Relaxed surfaces of CrNbSe4 (P3m1)

Miller indices refer to the conventional cell with roughly a = 3.5 Å, c = 12.4 Å. A slab's termination, or an adsorbate's site, needn't be the most stable one. Unless it was free, the lattice is the bulk crystal's, which may come from another functional.

A (0001) slab (2 Cr, 2 Nb and 8 Se atoms), relaxed in r2SCAN+rVV10 with the first 6 atoms held:
12
Lattice="3.4743 0 0 -1.7371 3.0088 0 0 0 36.5399" pbc="T T F"
Se 0 0 13.377
Nb 1.737 1.003 15.038
Se 0 0 16.711
Se 1.737 1.003 19.828
Cr 0 0 21.304
Se 0 2.006 22.778
Se 1.737 1.003 7.365
Cr 0 0 8.85
Se 0 2.006 10.324
Se 0 0 25.834
Nb 1.737 1.003 27.492
Se 0 0 29.171

A (0001) slab (2 Cr, 2 Nb and 8 Se atoms), relaxed in r2SCAN+rVV10 with the first 6 atoms held:
12
Lattice="3.4743 0 0 -1.7371 3.0088 0 0 0 36.6201" pbc="T T F"
Se 1.737 1.003 13.842
Cr 0 0 15.317
Se 0 2.006 16.792
Se 0 0 19.828
Nb 1.737 1.003 21.49
Se 0 0 23.163
Se 0 0 7.367
Nb 1.737 1.003 9.04
Se 0 0 10.704
Se 1.737 1.003 26.307
Cr 0 0 27.784
Se 0 2.006 29.271
